Relaxed surfaces of Si3ZnP2 (Cmc21)

Miller indices refer to the conventional cell with roughly a = 11.2 Å, b = 6.5 Å, c = 6.2 Å. A slab's termination, or an adsorbate's site, needn't be the most stable one. Unless it was free, the lattice is the bulk crystal's, which may come from another functional.

A (001) slab (8 P, 12 Si and 4 Zn atoms), relaxed in r2SCAN with the first 12 atoms held:
24
Lattice="6.5396 0 0 -3.2698 5.6895 0 0 0 24.1236" pbc="T T F"
Si 4.411 0 10.143
P 1.065 1.978 10.094
P 4.335 3.712 10.094
Zn 2.152 0 10.905
Si -1.065 1.894 10.894
Si 2.205 3.795 10.894
P -1.065 1.978 13.219
P 2.205 3.712 13.219
Si 2.128 0 13.267
Zn 4.388 0 14.029
Si 1.065 1.894 14.018
Si 4.335 3.795 14.018
P -0.327 2.063 6.854
P 2.943 3.627 6.854
Zn 5.273 0 7.294
Si 1.7 2.021 7.838
Si -1.57 3.669 7.838
Si 3.024 0 7.86
P 0.892 2.031 16.308
P 4.162 3.659 16.308
Si 4.351 0 16.582
Zn 2.029 0 16.657
Si 5.359 1.951 17.205
Si 2.089 3.739 17.205

A (110) slab (8 P, 12 Si and 4 Zn atoms), relaxed in r2SCAN:
24
Lattice="6.2485 0 0 0 6.5621 0 0 0 23.4275" pbc="T T F"
Si 2.445 1.171 6.811
P 5.37 5.285 6.981
Zn 0.207 0.762 7.458
Si 3.346 5.818 7.651
Si 3.061 2.166 8.799
P 2.218 4.287 8.799
Si 6.158 4.434 8.886
P 5.389 2.27 8.979
Zn 3.105 5.536 10.649
P 2.28 1.216 10.744
Si 6.201 1.156 10.799
Si 5.47 5.523 10.814
Si 3.077 2.238 12.629
Si 2.346 4.432 12.613
P 5.404 2.178 12.684
Zn 6.229 4.419 12.779
P 2.265 1.124 14.449
Si 3.034 5.521 14.541
Si 6.185 1.228 14.628
P 5.342 5.668 14.629
Si 0.222 4.138 15.776
Zn 3.331 2.631 15.969
P 2.246 4.67 16.446
Si 5.569 2.222 16.617

A (100) slab (8 P, 12 Si and 4 Zn atoms), relaxed in r2SCAN:
24
Lattice="6.2485 0 0 0 6.5396 0 0 0 23.5846" pbc="T T F"
P 5.355 1.08 6.758
P 2.231 5.46 6.758
Si 3.366 0.583 7.581
Si 0.241 5.957 7.581
Zn 6.237 2.044 8.813
Zn 3.113 4.495 8.813
Si 2.358 2.178 8.922
Si 5.482 4.361 8.922
P 5.376 1.038 10.866
Si 3.042 1.12 10.872
Si 6.166 5.42 10.872
P 2.252 5.502 10.866
P 2.252 2.232 12.718
Si 6.166 2.15 12.712
P 5.376 4.308 12.718
Si 3.042 4.389 12.712
Si 5.482 1.091 14.662
Si 2.358 5.448 14.662
Zn 3.113 1.226 14.772
Zn 6.237 5.314 14.772
Si 0.241 2.687 16.004
Si 3.366 3.853 16.004
P 2.231 2.19 16.826
P 5.355 4.35 16.826

A (010) slab (16 P, 24 Si and 8 Zn atoms), relaxed in r2SCAN:
48
Lattice="6.2485 0 0 0 11.3789 0 0 0 24.8892" pbc="T T F"
Si 2.558 5.689 6.774
P 2.332 2.005 6.869
P 2.332 9.374 6.869
Zn 0.313 5.689 7.436
Si 0.276 1.872 7.473
Si 0.276 9.507 7.473
Si 5.315 0 7.803
Zn 2.98 0 8.043
P 5.397 3.712 8.133
Si 3.023 3.799 8.053
Si 3.023 7.579 8.053
P 5.397 7.667 8.133
Zn 6.192 0 10.222
P 2.29 3.723 10.242
P 2.29 7.656 10.242
Si 2.309 0 10.326
Si 6.218 3.814 10.275
Si 6.218 7.565 10.275
Zn 3.095 5.689 11.298
Si 5.446 5.689 11.343
Si 3.058 1.897 11.386
P 5.389 1.971 11.355
P 5.389 9.408 11.355
Si 3.058 9.482 11.386
Si 6.182 1.897 13.503
P 2.265 1.971 13.534
Si 2.322 5.689 13.547
P 2.265 9.408 13.534
Si 6.182 9.482 13.503
Zn 6.22 5.689 13.591
Si 5.434 0 14.563
P 5.414 3.723 14.648
Si 3.093 3.814 14.614
Si 3.093 7.565 14.614
P 5.414 7.656 14.648
Zn 3.068 0 14.668
Zn 6.105 0 16.846
P 2.273 3.712 16.757
Si 6.147 3.799 16.837
Si 6.147 7.579 16.837
P 2.273 7.667 16.757
Si 2.191 0 17.086
Si 3.4 1.872 17.416
Si 3.4 9.507 17.416
Zn 3.437 5.689 17.453
P 5.456 2.005 18.021
P 5.456 9.374 18.021
Si 5.683 5.689 18.116
